Relaxed structures: In0.9375Al0.0625P/In0.3125Ga0.6875P on Al0.875Ga0.125As(001)

Each layer is strained to the substrate's lattice, and an alloy is one quasirandom cell.

Bulk In0.9375Al0.0625P, strained in its (001) plane (In0.9375Al0.0625P), relaxed in r2SCAN+rVV10:
{"group": "P-4m2", "cell": {"a": 8.01, "c": 12.132}, "sites": [["Al", "1c", 0.5, 0.5, 0.5], ["In", "1a", 0, 0, 0], ["In", "1b", 0.5, 0.5, 0], ["In", "1d", 0, 0, 0.5], ["In", "2g", 0, 0.5, 0.5001], ["In", "2g", 0, 0.5, 0.9999], ["In", "8l", 0.2518, 0.253, 0.7476], ["P", "4j", 0, 0.2498, 0.3749], ["P", "4j", 0, 0.2513, 0.8729], ["P", "4k", 0.2502, 0.5, 0.1253], ["P", "4k", 0.2626, 0.5, 0.6171]]}

Bulk In0.3125Ga0.6875P, strained in its (001) plane (11 Ga, 5 In and 16 P atoms), relaxed in r2SCAN+rVV10:
32
Lattice="8.0101 0 0 0 8.0101 0 0 0 10.9892" pbc="T T T"
In 0.005 4.04 0.687
Ga 4.006 4.048 0.686
In 0.007 7.971 0.686
In 4 7.98 0.685
P 2.098 4.005 2.148
P 5.913 4.118 2.084
P 2.005 0.004 2.237
P 6.009 7.903 2.175
Ga 2.022 2.019 3.526
In 5.993 2.026 3.511
Ga 2.02 5.993 3.509
Ga 5.991 5.99 3.507
P 4.019 6.005 4.835
P 7.997 5.988 4.811
P 0.093 2.012 4.917
P 3.914 2.003 4.943
Ga 0.001 4.033 6.179
Ga 4.003 4.037 6.181
Ga 0.001 7.973 6.181
Ga 4.003 7.975 6.183
P 2.003 4.109 7.448
P 5.991 0 7.526
P 6.005 4.003 7.501
P 2.014 7.904 7.473
Ga 2.017 5.99 8.842
Ga 5.99 5.99 8.843
In 2.022 2.017 8.857
Ga 5.987 2.021 8.858
P 0.011 6.005 10.1
P 7.91 2 10.213
P 3.99 5.918 10.19
P 4.101 2.104 10.305

A superlattice of the two layers (1 Al, 15 Ga, 32 In and 48 P atoms), relaxed in r2SCAN:
96
Lattice="8.0101 0 0 0 8.0101 0 0 0 34.6815" pbc="T T T"
In 0.037 4.021 0.825
In 3.974 4.022 0.84
In 0.035 7.993 0.771
In 3.975 7.993 0.83
P 6.026 0.003 2.286
P 6.014 4 2.307
P 2 4.01 2.39
P 1.988 8.004 2.366
In 6.013 1.996 3.831
In 6.014 6.012 3.817
In 2 1.995 3.902
In 2 6.013 3.892
P 4.037 1.999 5.394
P 7.98 2 5.401
P 4.03 6.008 5.363
P 7.988 6.007 5.37
In 4.038 4.02 6.904
In 7.979 4.02 6.905
In 4.038 7.992 6.904
In 7.978 7.992 6.905
P 2.002 4.003 8.378
P 2.002 8.008 8.372
P 6.01 4.106 8.487
P 6.009 7.905 8.481
In 1.997 1.996 9.887
In 6.013 1.997 9.885
In 1.997 6.01 9.892
Al 6.012 6.01 9.891
P 4.109 6.011 11.29
P 7.905 6.021 11.312
P 4.007 1.996 11.385
P 8.007 1.986 11.407
In 4.031 4.027 12.849
In 7.983 4.027 12.863
In 4.029 7.985 12.866
In 7.982 7.985 12.917
P 2.008 4.016 14.335
P 6 4.008 14.404
P 2.026 8 14.387
P 5.978 8.006 14.454
In 2.03 2.027 15.884
In 5.976 2.025 15.948
In 2.027 5.984 15.882
In 5.974 5.984 15.952
P 0.018 2.003 17.394
P 0.026 6.006 17.376
P 3.981 2.113 17.504
P 3.966 5.903 17.485
In 0.031 4.016 18.895
Ga 3.969 4.023 18.912
In 0.038 7.997 18.89
In 3.969 8.002 18.89
P 5.913 4.094 20.26
P 6.009 7.92 20.341
P 2.09 4.002 20.384
P 2.004 0.008 20.467
Ga 2.019 2.018 21.741
In 5.993 2.021 21.704
Ga 2.018 5.996 21.72
Ga 5.991 5.991 21.664
P 4.029 6.006 23.012
P 7.985 5.992 22.99
P 0.086 2.012 23.109
P 3.919 2.002 23.134
Ga 4.008 4.04 24.355
Ga 8.006 4.037 24.351
Ga 4.008 7.973 24.359
Ga 8.006 7.972 24.357
P 2.003 4.111 25.61
P 2.014 7.904 25.637
P 5.991 0.001 25.695
P 6.006 4.006 25.669
In 2.022 2.018 27.017
Ga 5.989 2.023 27.015
Ga 2.017 5.99 26.998
Ga 5.993 5.991 26.997
P 0.01 6.006 28.249
P 3.994 5.919 28.333
P 7.907 2.001 28.369
P 4.106 2.104 28.454
In 0.001 4.045 29.821
Ga 4.012 4.054 29.81
In 0.002 7.967 29.822
In 4.011 7.976 29.812
P 2.105 4.012 31.249
P 5.909 4.128 31.216
P 2.011 0.002 31.346
P 6.007 7.895 31.316
Ga 2.032 2.027 32.61
In 5.99 2.031 32.627
Ga 2.027 5.991 32.61
Ga 5.986 5.986 32.66
P 0.016 5.978 33.91
P 0.114 2.029 33.976
P 3.9 2.008 34.028
P 3.991 6.003 33.959
